Relaxed structures: P-6m2 TaN(10-11) on C2/m As2Te3(100)

7 cells of TaN(10-11) on 2 of As2Te3(100), with [10-1-2] along [010]; the film is strained by +4.8% and −2.3% in the plane and −0.5% along its normal. The learned potential PET-MAD placed the film on the substrate, for up to three pairs of terminations. DFT then relaxed up to 6 Å on each side of the interface, with the rest of the substrate held and the rest of the film rigid, and the same atoms of each slab alone.

The interface (32 As, 49 N, 49 Ta and 48 Te atoms), relaxed in r2SCAN+rVV10:
178
Lattice="-8.0433 0 0 -4.0217 -10.0225 0 0 0 56" pbc="T T F"
Te -6.034 -4.893 6.708
Te -2.013 -4.893 6.708
As -8.044 -3.519 7.908
As -4.022 -3.519 7.908
Te -8.052 -8.195 8.122
Te -4.03 -8.195 8.122
As -10.063 -6.538 9.248
As -6.042 -6.538 9.248
Te -6.039 -1.243 9.555
Te -2.018 -1.243 9.555
Te -8.046 -4.66 10.272
Te -4.024 -4.66 10.272
As -8.053 -9.417 10.583
As -4.031 -9.417 10.583
Te -10.061 -7.757 11.703
Te -6.039 -7.757 11.703
As -6.033 -2.468 11.878
As -2.011 -2.468 11.878
Te -8.043 -1.063 13.085
Te -4.022 -1.063 13.085
Te -8.043 -5.408 14.077
Te -4.022 -5.408 14.077
As -6.032 -4.003 15.284
As -2.011 -4.003 15.284
Te -10.054 -8.725 15.46
Te -6.032 -8.725 15.46
As -8.043 -7.074 16.569
As -4.022 -7.074 16.569
Te -8.043 -1.841 16.839
Te -4.022 -1.841 16.839
Te -10.054 -5.222 17.626
Te -6.033 -5.222 17.626
As -10.054 -10.011 17.896
As -6.032 -10.011 17.896
Te -8.043 -8.36 19.005
Te -4.022 -8.36 19.005
As -8.043 -3.06 19.181
As -4.022 -3.06 19.181
Te -6.032 -1.655 20.388
Te -2.011 -1.655 20.388
Te -10.054 -6 21.38
Te -6.032 -6 21.38
As -8.043 -4.595 22.587
As -4.022 -4.595 22.587
Te -8.043 -9.317 22.762
Te -4.022 -9.317 22.762
As -10.054 -7.666 23.872
As -6.032 -7.666 23.872
Te -6.032 -2.433 24.141
Te -2.011 -2.433 24.141
Te -8.043 -5.814 24.929
Te -4.022 -5.814 24.929
As -8.043 -0.581 25.199
As -4.022 -0.581 25.199
Te -10.054 -8.952 26.308
Te -6.032 -8.952 26.308
As -6.033 -3.652 26.484
As -2.011 -3.652 26.484
Te -8.043 -2.247 27.691
Te -4.022 -2.247 27.691
Te -8.043 -6.591 28.682
Te -4.022 -6.591 28.682
Te -6.028 -0.006 29.708
Te -5.979 -9.97 29.876
As -10.031 -5.317 29.918
As -6.416 -5.019 30.173
As -4.1 -8.091 30.853
As -8.05 -8.554 31.079
Te -8.027 -3.406 31.701
Te -4.129 -2.593 31.98
As -6.418 -1.336 31.956
Te -6.052 -6.629 32.19
Te -10.035 -6.542 32.222
As -2.766 -0.407 32.365
Te -11.159 -9.222 35.408
Te -7.106 -8.274 35.401
As -4.075 -5.826 35.356
Te -2.727 -3.554 35.443
Te -6.732 -2.475 35.387
As -6.589 -5.152 35.569
Ta -7.434 -9.374 37.801
Ta -3.458 -7.91 37.761
Ta -7.443 -6.515 37.775
Ta -3.438 -5.033 37.81
Ta -7.429 -3.659 37.811
Ta -3.429 -2.203 37.808
Ta -7.465 -0.794 37.758
N -1.099 -2.2 38.147
N -5.154 -9.372 38.18
N -9.189 -7.929 38.168
N -5.166 -6.526 38.201
N -9.114 -5.078 38.158
N -5.099 -3.646 38.206
N -5.096 -0.779 38.161
Ta -9.674 -9.366 39.652
Ta -5.644 -7.947 39.682
Ta -9.664 -6.507 39.656
Ta -5.641 -5.086 39.676
Ta -1.611 -3.641 39.663
Ta -5.64 -2.204 39.663
Ta -1.615 -0.783 39.671
N -7.365 -9.367 39.989
N -3.343 -7.945 39.967
N -7.363 -6.511 39.965
N -3.335 -5.08 39.988
N -7.351 -3.646 39.971
N -3.331 -2.214 39.974
N -7.358 -0.776 39.952
Ta -3.864 -9.374 41.564
Ta -7.896 -7.939 41.565
Ta -3.867 -6.511 41.568
Ta -7.888 -5.079 41.567
Ta -3.86 -3.646 41.57
Ta -7.887 -2.213 41.564
Ta -3.869 -0.779 41.569
N -9.596 -9.372 41.872
N -5.571 -7.942 41.881
N -9.596 -6.509 41.873
N -5.572 -5.076 41.879
N -1.549 -3.645 41.874
N -5.571 -2.212 41.873
N -1.549 -0.782 41.876
Ta -6.11 -9.373 43.453
Ta -10.132 -7.941 43.453
Ta -6.11 -6.509 43.453
Ta -2.089 -5.078 43.453
Ta -6.11 -3.646 43.453
Ta -2.089 -2.214 43.453
Ta -6.11 -0.782 43.453
N -3.798 -9.373 43.769
N -7.82 -7.941 43.769
N -3.798 -6.51 43.769
N -7.82 -5.078 43.769
N -3.798 -3.646 43.769
N -7.82 -2.214 43.769
N -3.798 -0.782 43.769
Ta -8.353 -9.373 45.344
Ta -4.331 -7.942 45.344
Ta -8.353 -6.51 45.344
Ta -4.331 -5.078 45.344
Ta -8.353 -3.646 45.344
Ta -4.331 -2.215 45.344
Ta -8.353 -0.783 45.344
N -6.02 -9.375 45.629
N -10.042 -7.943 45.629
N -6.02 -6.511 45.629
N -10.042 -5.079 45.629
N -6.02 -3.648 45.629
N -1.998 -2.216 45.629
N -6.02 -0.784 45.629
Ta -10.586 -9.375 47.232
Ta -6.564 -7.943 47.232
Ta -10.586 -6.511 47.232
Ta -6.564 -5.08 47.232
Ta -2.543 -3.648 47.232
Ta -6.564 -2.216 47.232
Ta -2.543 -0.784 47.232
N -8.272 -9.376 47.536
N -4.25 -7.944 47.536
N -8.272 -6.512 47.536
N -4.25 -5.08 47.536
N -8.272 -3.648 47.536
N -4.25 -2.217 47.536
N -8.272 -0.785 47.536
Ta -4.878 -9.374 49.087
Ta -8.899 -7.942 49.087
Ta -4.878 -6.511 49.087
Ta -8.899 -5.079 49.087
Ta -4.878 -3.647 49.087
Ta -8.899 -2.215 49.087
Ta -4.878 -0.783 49.087
N -10.399 -9.374 49.331
N -6.377 -7.943 49.331
N -10.399 -6.511 49.331
N -6.377 -5.079 49.331
N -2.355 -3.647 49.331
N -6.377 -2.216 49.331
N -2.355 -0.784 49.331

The strained slab of P-6m2 TaN(10-11) alone (49 N and 49 Ta atoms), relaxed in r2SCAN+rVV10:
98
Lattice="-8.0433 0 0 -4.0217 -10.0225 0 0 0 25.6" pbc="T T F"
Ta -7.439 -9.384 7.027
Ta -3.417 -7.952 7.027
Ta -7.438 -6.52 7.027
Ta -3.417 -5.089 7.027
Ta -7.438 -3.657 7.027
Ta -3.418 -2.225 7.027
Ta -7.438 -0.793 7.027
N -5.117 -9.387 7.346
N -9.139 -7.956 7.346
N -5.117 -6.524 7.346
N -9.139 -5.092 7.346
N -5.117 -3.66 7.347
N -1.095 -2.228 7.346
N -5.118 -0.797 7.346
Ta -9.654 -9.386 8.867
Ta -5.633 -7.954 8.867
Ta -9.654 -6.522 8.867
Ta -5.633 -5.09 8.867
Ta -1.611 -3.659 8.867
Ta -5.633 -2.227 8.868
Ta -1.611 -0.795 8.867
N -7.348 -9.387 9.148
N -3.326 -7.955 9.148
N -7.348 -6.523 9.148
N -3.326 -5.091 9.148
N -7.348 -3.659 9.148
N -3.327 -2.228 9.148
N -7.348 -0.796 9.148
Ta -3.848 -9.387 10.762
Ta -7.87 -7.955 10.762
Ta -3.848 -6.524 10.762
Ta -7.87 -5.092 10.762
Ta -3.848 -3.66 10.762
Ta -7.87 -2.228 10.762
Ta -3.848 -0.797 10.762
N -9.577 -9.386 11.07
N -5.556 -7.955 11.07
N -9.577 -6.523 11.07
N -5.555 -5.091 11.07
N -1.534 -3.659 11.07
N -5.555 -2.227 11.07
N -1.534 -0.796 11.07
Ta -6.092 -9.387 12.649
Ta -10.113 -7.956 12.649
Ta -6.092 -6.524 12.649
Ta -2.07 -5.092 12.649
Ta -6.092 -3.66 12.649
Ta -2.07 -2.228 12.649
Ta -6.092 -0.797 12.649
N -3.78 -9.387 12.965
N -7.801 -7.956 12.965
N -3.78 -6.524 12.965
N -7.801 -5.092 12.965
N -3.78 -3.66 12.965
N -7.801 -2.229 12.965
N -3.78 -0.797 12.965
Ta -8.334 -9.388 14.54
Ta -4.312 -7.956 14.54
Ta -8.334 -6.524 14.54
Ta -4.312 -5.093 14.54
Ta -8.334 -3.661 14.54
Ta -4.312 -2.229 14.54
Ta -8.334 -0.797 14.54
N -6.002 -9.389 14.824
N -10.023 -7.957 14.824
N -6.002 -6.526 14.824
N -10.023 -5.094 14.824
N -6.001 -3.662 14.824
N -1.98 -2.23 14.824
N -6.002 -0.798 14.824
Ta -10.567 -9.389 16.428
Ta -6.546 -7.958 16.428
Ta -10.567 -6.526 16.428
Ta -6.546 -5.094 16.428
Ta -2.524 -3.662 16.428
Ta -6.546 -2.231 16.428
Ta -2.524 -0.799 16.428
N -8.253 -9.39 16.732
N -4.232 -7.958 16.732
N -8.253 -6.526 16.732
N -4.232 -5.095 16.732
N -8.253 -3.663 16.732
N -4.232 -2.231 16.732
N -8.253 -0.799 16.732
Ta -4.859 -9.389 18.283
Ta -8.881 -7.957 18.283
Ta -4.859 -6.525 18.283
Ta -8.881 -5.093 18.283
Ta -4.859 -3.661 18.283
Ta -8.881 -2.23 18.283
Ta -4.859 -0.798 18.283
N -10.38 -9.389 18.527
N -6.358 -7.957 18.527
N -10.38 -6.525 18.527
N -6.358 -5.093 18.527
N -2.337 -3.662 18.527
N -6.359 -2.23 18.527
N -2.337 -0.798 18.527
